Relaxed structures from a DFT study of these cases:
- rutile TiO2 with 1 Be for Ti and 2 Ta for Ti in 16 formula units; lowest arrangement found, stress-free
- anatase TiO2 with 1 Be for Ti and 2 Ta for Ti in 16 formula units; lowest arrangement found, stress-free
- α-PbO2-type TiO2 with 1 Be for Ti and 2 Ta for Ti in 16 formula units; lowest arrangement found, stress-free

They can include metastable forms, forms that only their symmetry keeps from distorting, and reference structures, such as a clean host or a free molecule. Many lattices were held, and may come from another functional. Learned potentials proposed many of the starting structures, and made any amorphous part.

A crystal, started in the rutile structure (1 Be, 32 O, 2 Ta and 13 Ti atoms), loosely relaxed in PBEsol with the lattice free:
48
Lattice="4.6565 4.6031 5.8917 4.6552 4.6024 -5.8901 -4.668 4.6139 -5.8912" pbc="T T T"
O 0.866 8.293 -10.363
Ta 0.009 9.169 -8.878
O 1.41 10.577 -8.831
Ti 2.391 6.82 -7.363
O 0.856 8.297 -7.338
O -3.245 5.979 -5.919
O 1.377 6.015 -5.857
O -1.44 7.802 -5.891
O 3.178 7.846 -5.881
O 1.42 10.594 -5.869
O 3.225 12.416 -5.893
Ti 4.537 9.198 -5.847
Ta 0.014 9.188 -5.701
Ti 2.319 6.779 -4.458
O 0.88 3.661 -4.409
O -0.917 5.501 -4.406
O 3.754 5.567 -4.405
O 5.512 8.275 -4.414
O 3.783 10.141 -4.432
O 0.962 8.3 -4.325
O 1.592 10.506 -2.955
O -1.469 3.22 -2.943
O 3.192 3.242 -2.947
Ti -0.031 4.622 -2.934
O 1.435 5.949 -2.941
O 3.03 8.005 -2.946
Be 1.556 8.9 -2.933
Ti 4.655 9.225 -2.93
O 6.056 10.611 -2.943
Ti 2.202 2.296 -1.457
O 0.871 3.653 -1.49
O -0.912 5.509 -1.487
O 3.758 5.554 -1.475
Ti 7.039 6.99 -1.513
O 0.969 8.305 -1.54
O 5.523 8.285 -1.481
O 3.78 10.135 -1.459
Ti 2.284 6.801 -1.408
Ti 0.034 9.177 -0.238
O 1.371 6.007 -0.029
O 3.187 7.845 -0.011
Ti 4.533 9.195 -0.02
O 3.633 5.605 1.331
Ti 2.326 2.341 1.52
Ti 2.334 6.891 1.511
Ti 6.921 6.969 1.46
O 3.13 3.156 2.928
O 3.672 5.569 4.571

A crystal, started in the rutile structure (BeTa2Ti13O32), relaxed in PBEsol with the lattice free:
{"group": "Cm", "cell": {"a": 13.1, "b": 11.767, "c": 9.216, "beta": 134.59}, "sites": [["Be", "2a", 0.4559, 0, 0.2996], ["O", "2a", 0.2833, 0, 0.5153], ["O", "2a", 0.2835, 0.5, 0.0116], ["O", "2a", 0.292, 0.5, 0.5115], ["O", "2a", 0.299, 0, 0.0452], ["O", "2a", 0.4526, 0, 0.4714], ["O", "2a", 0.4708, 0, 0.9943], ["O", "2a", 0.4755, 0.5, 0.0062], ["O", "2a", 0.4757, 0.5, 0.5007], ["O", "4b", 0.0207, 0.3825, 0.2998], ["O", "4b", 0.0313, 0.3758, 0.8068], ["O", "4b", 0.0335, 0.1249, 0.8108], ["O", "4b", 0.0345, 0.1255, 0.3143], ["O", "4b", 0.2188, 0.1259, 0.1979], ["O", "4b", 0.2214, 0.1244, 0.7017], ["O", "4b", 0.2239, 0.3764, 0.1991], ["O", "4b", 0.2363, 0.3623, 0.723], ["O", "4b", 0.2787, 0.2507, 0.5029], ["O", "4b", 0.2844, 0.2492, 0.0156], ["O", "4b", 0.4726, 0.2473, 0.4999], ["O", "4b", 0.4787, 0.2469, 0.0109], ["Ta", "4b", 0.1225, 0.2653, 0.4972], ["Ti", "2a", 0.1225, 0, 0.496], ["Ti", "2a", 0.1245, 0, 0.0055], ["Ti", "2a", 0.1286, 0.5, 0.0091], ["Ti", "4b", 0.1377, 0.2475, 0.0152], ["Ti", "4b", 0.374, 0.1287, 0.9865], ["Ti", "4b", 0.3747, 0.3766, 0.0009], ["Ti", "4b", 0.3774, 0.3804, 0.5089], ["Ti", "4b", 0.3823, 0.1235, 0.5178]]}

A crystal, started in the rutile structure (BeTa2Ti13O32), relaxed in r2SCAN+rVV10 with the lattice free:
{"group": "Cm", "cell": {"a": 13.073, "b": 11.801, "c": 9.194, "beta": 134.6}, "sites": [["Be", "2a", 0.4593, 0, 0.3035], ["O", "2a", 0.2832, 0, 0.5152], ["O", "2a", 0.284, 0.5, 0.0127], ["O", "2a", 0.2918, 0.5, 0.5123], ["O", "2a", 0.2994, 0, 0.0454], ["O", "2a", 0.4541, 0, 0.4729], ["O", "2a", 0.4705, 0, 0.9932], ["O", "2a", 0.4753, 0.5, 0.5002], ["O", "2a", 0.4758, 0.5, 0.0062], ["O", "4b", 0.0215, 0.3826, 0.3], ["O", "4b", 0.0316, 0.3757, 0.8069], ["O", "4b", 0.0342, 0.1248, 0.8113], ["O", "4b", 0.0345, 0.1258, 0.314], ["O", "4b", 0.2193, 0.1261, 0.1992], ["O", "4b", 0.2211, 0.1247, 0.7015], ["O", "4b", 0.2239, 0.3763, 0.1996], ["O", "4b", 0.2352, 0.3636, 0.7222], ["O", "4b", 0.2792, 0.251, 0.5045], ["O", "4b", 0.2848, 0.2492, 0.016], ["O", "4b", 0.4723, 0.2474, 0.4996], ["O", "4b", 0.4783, 0.2471, 0.0096], ["Ta", "4b", 0.1228, 0.2658, 0.4982], ["Ti", "2a", 0.1216, 0, 0.4949], ["Ti", "2a", 0.1241, 0, 0.0043], ["Ti", "2a", 0.1278, 0.5, 0.0072], ["Ti", "4b", 0.1371, 0.2477, 0.0149], ["Ti", "4b", 0.3738, 0.1285, 0.9866], ["Ti", "4b", 0.3749, 0.3766, 0.0014], ["Ti", "4b", 0.3762, 0.3805, 0.5075], ["Ti", "4b", 0.3811, 0.1235, 0.5154]]}

A crystal, started in the rutile structure (BeTa2Ti13O32), relaxed in LDA with the lattice free:
{"group": "Cm", "cell": {"a": 12.985, "b": 11.682, "c": 9.127, "beta": 134.57}, "sites": [["Be", "2a", 0.4568, 0, 0.2998], ["O", "2a", 0.2839, 0, 0.5167], ["O", "2a", 0.2839, 0.5, 0.0132], ["O", "2a", 0.2914, 0.5, 0.5125], ["O", "2a", 0.2991, 0, 0.0452], ["O", "2a", 0.4533, 0, 0.4713], ["O", "2a", 0.4704, 0, 0.9928], ["O", "2a", 0.4753, 0.5, 0.5002], ["O", "2a", 0.4761, 0.5, 0.0065], ["O", "4b", 0.0209, 0.383, 0.2988], ["O", "4b", 0.032, 0.3754, 0.8072], ["O", "4b", 0.0339, 0.1251, 0.8109], ["O", "4b", 0.0345, 0.1253, 0.3136], ["O", "4b", 0.2197, 0.1258, 0.1998], ["O", "4b", 0.2209, 0.1246, 0.7016], ["O", "4b", 0.2241, 0.3763, 0.2002], ["O", "4b", 0.2362, 0.3633, 0.7237], ["O", "4b", 0.279, 0.2504, 0.5038], ["O", "4b", 0.2851, 0.249, 0.0166], ["O", "4b", 0.4721, 0.2477, 0.4995], ["O", "4b", 0.4791, 0.2472, 0.0105], ["Ta", "4b", 0.1229, 0.2655, 0.4982], ["Ti", "2a", 0.1227, 0, 0.4971], ["Ti", "2a", 0.1238, 0, 0.004], ["Ti", "2a", 0.1273, 0.5, 0.0063], ["Ti", "4b", 0.1364, 0.2479, 0.0138], ["Ti", "4b", 0.3743, 0.1286, 0.9876], ["Ti", "4b", 0.3757, 0.3804, 0.5065], ["Ti", "4b", 0.3759, 0.3767, 0.0034], ["Ti", "4b", 0.3806, 0.1235, 0.5141]]}

A crystal, started in the columbite structure (1 Be, 32 O, 2 Ta and 13 Ti atoms), loosely relaxed in PBEsol with the lattice free:
48
Lattice="4.5501 5.5145 -0.0464 4.5737 -5.534 -0.006 0.0565 0.036 -9.8058" pbc="T T T"
O 8.14 -0.648 -9.463
O 3.367 -3.42 -9.416
O 3.351 2.118 -9.399
O 3.588 -0.67 -9.343
Ti 4.658 -4.546 -8.632
Ta 6.824 -1.792 -8.631
Ti 2.416 -1.78 -8.52
Ti 4.532 0.961 -8.546
O 5.847 -3.406 -7.761
O 5.839 2.09 -7.797
O 1.084 -0.65 -7.734
O 5.63 -0.626 -7.724
O 8.134 0.616 -7.021
O 3.369 3.424 -6.972
O 3.345 -2.088 -6.914
O 3.532 0.692 -6.95
Ti 6.956 1.798 -6.252
Ti 4.611 4.589 -6.197
Ti 4.639 -0.801 -5.954
Ti 2.351 1.833 -6.025
O 5.618 0.762 -5.353
O 5.848 -2.087 -5.314
O 1.079 0.637 -5.3
O 5.697 3.297 -5.243
O 3.461 -0.709 -4.569
O 8.12 -0.648 -4.555
O 3.389 2.164 -4.555
O 3.374 -3.417 -4.518
Be 4.97 1.937 -4.403
Ti 4.58 -4.567 -3.732
Ti 2.328 -1.75 -3.677
Ti 6.911 -1.8 -3.694
O 5.772 2.1 -2.976
O 5.838 -3.462 -2.907
O 5.705 -0.778 -2.78
O 1.052 -0.658 -2.834
O 3.317 -2.158 -2.067
O 8.089 0.613 -2.115
O 3.353 3.366 -2.049
O 3.424 0.541 -1.892
Ti 4.545 -0.858 -1.386
Ta 6.748 1.782 -1.374
Ti 2.3 1.772 -1.326
Ti 4.604 4.548 -1.289
O 5.798 3.384 -0.456
O 5.753 -2.136 -0.41
O 1.019 0.638 -0.392
O 5.583 0.616 -0.39

A crystal, started in the columbite structure (1 Be, 32 O, 2 Ta and 13 Ti atoms), loosely relaxed in PBEsol with the lattice free:
48
Lattice="4.5677 5.5344 -0.0343 4.5593 -5.5274 -0.0105 0.0483 0.0213 -9.7922" pbc="T T T"
O 8.048 -0.731 -9.498
O 3.403 -3.365 -9.44
O 3.583 -0.644 -9.429
O 3.386 2.095 -9.424
Be 4.98 -3.603 -9.286
Ti 2.432 -1.834 -8.6
Ti 6.851 -1.726 -8.648
Ti 4.635 0.965 -8.62
O 5.787 -3.413 -7.86
O 5.623 -0.653 -7.756
O 5.842 2.087 -7.777
O 1.194 -0.752 -7.692
O 3.548 0.644 -6.976
O 3.332 3.373 -7.004
O 3.38 -2.144 -6.928
O 8.009 0.585 -6.811
Ta 4.595 4.643 -6.272
Ta 2.201 1.812 -6.246
Ti 6.894 1.818 -6.172
Ti 4.58 -0.954 -6.101
O 5.833 -2.122 -5.342
O 1.042 0.637 -5.269
O 5.605 0.652 -5.31
O 5.808 3.43 -5.285
O 3.335 -3.447 -4.469
O 3.531 -0.676 -4.518
O 8.118 -0.7 -4.466
O 3.332 2.091 -4.543
Ti 2.245 -1.79 -3.653
Ti 4.627 0.977 -3.735
Ti 4.508 -4.564 -3.584
Ti 6.93 -1.824 -3.62
O 5.823 -3.44 -2.875
O 5.621 -0.673 -2.861
O 5.813 2.104 -2.87
O 1.049 -0.667 -2.813
O 3.336 -2.117 -2.063
O 3.553 0.608 -2.084
O 8.07 0.666 -2.062
O 3.318 3.408 -2.029
Ti 4.546 -0.964 -1.311
Ti 2.384 1.776 -1.286
Ti 6.845 1.817 -1.187
Ti 4.635 4.701 -1.096
O 5.627 0.617 -0.417
O 1.028 0.736 -0.432
O 5.822 3.418 -0.425
O 5.664 -2.253 -0.342

A crystal, started in the columbite structure (1 Be, 32 O, 2 Ta and 13 Ti atoms), loosely relaxed in PBEsol with the lattice free:
48
Lattice="4.5641 5.5316 0.026 4.5617 -5.5296 0.0277 -0.0579 0.0015 -9.7962" pbc="T T T"
O 3.243 -3.401 -9.409
O 8.004 -0.662 -9.39
O 3.443 -0.628 -9.358
O 3.255 2.103 -9.367
Ti 4.534 -4.553 -8.553
Ti 2.161 -1.817 -8.588
Ta 6.843 -1.903 -8.369
Ti 4.4 0.969 -8.371
O 5.629 -3.333 -7.864
O 1.012 -0.6 -7.77
O 5.534 -0.603 -7.72
O 5.738 2.135 -7.708
O 3.25 -2.099 -6.953
O 8.048 0.695 -6.905
O 3.402 3.543 -6.924
O 3.461 0.663 -6.843
Ti 4.497 -0.998 -6.12
Ti 6.833 1.835 -6.116
Ti 4.621 4.674 -6.055
Be 2.633 0.858 -5.421
O 1.052 0.641 -5.251
O 5.602 0.698 -5.272
O 5.684 -1.978 -5.196
O 5.78 3.441 -5.249
O 3.362 -0.504 -4.579
O 3.306 -3.376 -4.5
O 8.073 -0.632 -4.45
O 3.282 2.035 -4.47
Ti 6.877 -1.938 -3.815
Ti 4.53 -4.537 -3.706
Ti 2.208 -1.785 -3.664
Ti 4.666 1.013 -3.671
O 5.587 -0.62 -2.869
O 5.773 -3.412 -2.819
O 1.032 -0.646 -2.847
O 5.802 2.159 -2.811
O 3.307 -2.083 -2.064
O 3.311 3.436 -2.065
O 3.522 0.684 -2.04
O 8.069 0.679 -2.01
Ti 2.245 1.815 -1.271
Ta 4.582 -0.907 -1.223
Ti 4.489 4.568 -1.235
Ti 6.847 1.794 -1.14
O 5.837 -2.08 -0.415
O 1.042 0.692 -0.43
O 5.582 0.683 -0.362
O 5.791 3.45 -0.378

A crystal, started in the columbite structure (1 Be, 32 O, 2 Ta and 13 Ti atoms), loosely relaxed in PBEsol with the lattice free:
48
Lattice="4.5523 5.5209 0.0357 4.573 -5.5381 0.0162 -0.056 -0.0175 -9.7965" pbc="T T T"
O 3.298 -3.447 -9.357
O 3.253 2.146 -9.394
O 3.491 -0.663 -9.332
O 7.999 -0.66 -9.321
Ti 6.724 -1.87 -8.568
Ti 4.424 0.975 -8.595
Ti 4.509 -4.561 -8.431
Ti 2.226 -1.942 -8.359
O 5.761 -3.388 -7.695
O 0.986 -0.657 -7.74
O 5.775 2.006 -7.725
O 5.703 -0.53 -7.609
O 3.387 -2.008 -6.973
O 8.004 0.61 -6.913
O 3.472 0.67 -6.938
O 3.266 3.41 -6.93
Be 6.417 0.844 -6.758
Ti 4.565 -0.985 -6.072
Ti 2.316 1.816 -6.07
Ti 4.429 4.591 -6.12
O 5.596 0.647 -5.33
O 1.026 0.687 -5.303
O 5.804 -2.111 -5.241
O 5.669 3.528 -5.224
O 3.528 -0.611 -4.475
O 3.327 2.106 -4.478
O 8.05 -0.627 -4.419
O 3.436 -3.354 -4.349
Ta 2.274 -1.933 -3.798
Ti 4.659 0.942 -3.775
Ti 4.573 -4.577 -3.725
Ti 6.791 -1.792 -3.632
O 5.822 -3.425 -2.808
O 1.072 -0.646 -2.808
O 5.597 -0.649 -2.826
O 5.806 2.094 -2.793
O 3.298 -2.07 -1.969
O 3.529 0.673 -2.023
O 8.091 0.659 -1.968
O 3.305 3.425 -2.019
Ti 2.278 1.775 -1.273
Ti 4.488 -0.92 -1.156
Ti 6.886 1.793 -1.114
Ta 4.578 4.576 -1.136
O 1.042 0.67 -0.371
O 5.603 0.678 -0.365
O 5.793 -2.073 -0.341
O 5.812 3.401 -0.312

A crystal, started in the columbite structure (1 Be, 32 O, 2 Ta and 13 Ti atoms), loosely relaxed in PBEsol with the lattice free:
48
Lattice="4.574 5.5406 -0.0102 4.5531 -5.5234 -0.0238 0.0367 -0.0122 -9.8001" pbc="T T T"
O 8.051 -0.817 -9.468
O 3.63 -0.706 -9.463
O 3.421 -3.466 -9.36
O 3.382 2.045 -9.44
Ti 6.813 -1.91 -8.593
Ti 2.389 -1.817 -8.611
Ta 4.667 0.889 -8.636
Be 4.248 -3.664 -7.927
O 5.831 -3.428 -7.751
O 5.66 -0.702 -7.771
O 5.884 2.063 -7.76
O 1.207 -0.814 -7.714
O 3.534 -2.288 -7.077
O 3.568 0.572 -6.987
O 8.176 0.711 -6.973
O 3.395 3.371 -6.994
Ti 4.61 4.634 -6.324
Ti 2.319 1.772 -6.193
Ti 6.863 1.732 -6.08
Ti 4.595 -1.017 -6.045
O 5.893 3.38 -5.374
O 5.862 -2.157 -5.345
O 1.12 0.617 -5.336
O 5.645 0.575 -5.332
O 8.146 -0.686 -4.59
O 3.375 -3.485 -4.528
O 3.56 -0.733 -4.541
O 3.389 2.069 -4.534
Ti 4.651 -4.626 -3.774
Ti 6.989 -1.836 -3.769
Ti 2.241 -1.894 -3.739
Ti 4.631 0.969 -3.648
O 5.846 -3.481 -2.93
O 1.067 -0.737 -2.937
O 5.667 -0.706 -2.92
O 5.883 2.067 -2.882
O 3.371 -2.167 -2.073
O 3.611 0.615 -2.09
O 8.16 0.638 -2.099
O 3.4 3.401 -2.123
Ti 4.638 -1.019 -1.372
Ti 2.277 1.768 -1.283
Ti 7.059 1.826 -1.142
Ta 4.594 4.628 -1.12
O 1.209 0.536 -0.583
O 5.819 -2.178 -0.475
O 5.703 0.614 -0.443
O 5.875 3.341 -0.415

A crystal, started in the columbite structure (1 Be, 32 O, 2 Ta and 13 Ti atoms), relaxed in PBEsol with the lattice free:
48
Lattice="4.5757 5.5474 0.0118 4.5474 -5.5239 0.0327 -0.048 0.0187 -9.7862" pbc="T T T"
O 3.349 -0.489 -9.467
O 3.289 -3.366 -9.373
O 8.064 -0.591 -9.358
O 3.274 2.049 -9.363
Ta 6.82 -1.867 -8.662
Ti 4.519 -4.528 -8.59
Ti 2.257 -1.779 -8.485
Ti 4.637 1.004 -8.498
O 5.756 -3.397 -7.708
O 1.015 -0.635 -7.737
O 5.561 -0.622 -7.743
O 5.796 2.178 -7.706
O 3.318 3.452 -6.962
O 3.312 -2.046 -6.942
O 3.501 0.703 -6.924
O 8.052 0.699 -6.919
Ti 4.549 -0.914 -6.056
Ti 2.243 1.795 -6.115
Ti 4.521 4.615 -6.118
Ti 6.811 1.789 -6.036
O 5.798 -2.045 -5.33
O 1.018 0.678 -5.321
O 5.56 0.698 -5.257
O 5.783 3.464 -5.289
O 3.263 -3.399 -4.49
O 3.489 -0.629 -4.464
O 8.044 -0.632 -4.498
O 3.298 2.119 -4.48
Ti 2.252 -1.808 -3.717
Ti 4.543 -4.537 -3.614
Ta 6.857 -1.871 -3.501
Ti 4.475 0.985 -3.502
O 5.664 -3.315 -2.978
O 1.062 -0.596 -2.876
O 5.567 -0.579 -2.823
O 5.768 2.145 -2.808
O 3.279 -2.094 -2.061
O 3.434 3.583 -2.051
O 3.506 0.665 -1.953
O 8.088 0.73 -2.004
Ti 4.485 -0.971 -1.256
Ti 6.834 1.843 -1.197
Ti 4.728 4.659 -1.215
Be 2.676 0.851 -0.531
O 1.095 0.633 -0.354
O 5.839 3.456 -0.365
O 5.685 -1.998 -0.347
O 5.641 0.703 -0.344

A crystal, started in the columbite structure (1 Be, 32 O, 2 Ta and 13 Ti atoms), loosely relaxed in r2SCAN+rVV10 with the lattice free:
48
Lattice="4.5693 5.5423 0.0125 4.5471 -5.5239 0.0307 -0.0465 0.0163 -9.7898" pbc="T T T"
O 3.351 -0.492 -9.466
O 3.293 -3.364 -9.379
O 8.057 -0.595 -9.367
O 3.272 2.05 -9.375
Ta 6.811 -1.864 -8.669
Ti 4.522 -4.528 -8.596
Ti 2.257 -1.776 -8.492
Ti 4.626 1.006 -8.506
O 5.753 -3.395 -7.712
O 1.018 -0.632 -7.737
O 5.563 -0.624 -7.744
O 5.787 2.173 -7.707
O 3.317 3.439 -6.969
O 3.313 -2.056 -6.946
O 3.496 0.692 -6.929
O 8.043 0.686 -6.925
Ti 4.549 -0.923 -6.059
Ti 2.245 1.791 -6.117
Ti 4.515 4.605 -6.118
Ti 6.808 1.783 -6.042
O 5.791 -2.056 -5.325
O 1.022 0.673 -5.32
O 5.561 0.688 -5.257
O 5.772 3.453 -5.287
O 3.27 -3.395 -4.496
O 3.487 -0.628 -4.467
O 8.036 -0.635 -4.499
O 3.299 2.121 -4.482
Ti 2.251 -1.807 -3.717
Ti 4.548 -4.531 -3.617
Ta 6.854 -1.871 -3.498
Ti 4.471 0.983 -3.508
O 5.666 -3.317 -2.965
O 1.065 -0.595 -2.875
O 5.568 -0.581 -2.817
O 5.762 2.143 -2.809
O 3.281 -2.099 -2.062
O 3.498 0.658 -1.957
O 8.078 0.716 -2.009
O 3.432 3.563 -2.05
Ti 4.482 -0.973 -1.25
Ti 6.831 1.835 -1.198
Ti 4.718 4.651 -1.217
Be 2.661 0.878 -0.554
O 1.097 0.634 -0.359
O 5.826 3.445 -0.361
O 5.682 -2.011 -0.35
O 5.639 0.691 -0.344

A crystal, started in the columbite structure (1 Be, 32 O, 2 Ta and 13 Ti atoms), loosely relaxed in LDA with the lattice free:
48
Lattice="4.5377 5.4895 0.0123 4.5169 -5.4722 0.0319 -0.0477 0.0176 -9.7112" pbc="T T T"
O 3.325 -0.484 -9.392
O 3.263 -3.331 -9.3
O 8.008 -0.581 -9.289
O 3.248 2.026 -9.296
Ta 6.769 -1.848 -8.594
Ti 4.493 -4.489 -8.526
Ti 2.243 -1.769 -8.425
Ti 4.592 0.988 -8.434
O 1.007 -0.624 -7.682
O 5.515 -0.619 -7.682
O 5.715 -3.365 -7.646
O 5.749 2.154 -7.647
O 3.285 -2.036 -6.881
O 3.473 0.687 -6.871
O 7.991 0.684 -6.869
O 3.291 3.41 -6.908
Ti 2.227 1.785 -6.067
Ti 4.493 4.572 -6.07
Ti 4.512 -0.902 -6.004
Ti 6.762 1.775 -5.997
O 5.759 -2.031 -5.287
O 1.008 0.668 -5.282
O 5.515 0.688 -5.215
O 5.738 3.424 -5.25
O 3.244 -3.366 -4.455
O 7.986 -0.627 -4.461
O 3.275 2.098 -4.452
O 3.465 -0.62 -4.424
Ti 2.234 -1.803 -3.68
Ti 4.505 -4.507 -3.59
Ta 6.803 -1.86 -3.468
Ti 4.436 0.969 -3.483
O 5.624 -3.293 -2.946
O 1.054 -0.59 -2.857
O 5.524 -0.57 -2.799
O 5.728 2.125 -2.789
O 3.256 -2.078 -2.042
O 8.025 0.707 -1.986
O 3.412 3.529 -2.025
O 3.474 0.661 -1.94
Ti 4.459 -0.957 -1.24
Ti 6.781 1.824 -1.187
Ti 4.686 4.614 -1.207
Be 2.654 0.85 -0.539
O 5.641 -1.998 -0.35
O 1.091 0.632 -0.356
O 5.794 3.414 -0.359
O 5.595 0.679 -0.346
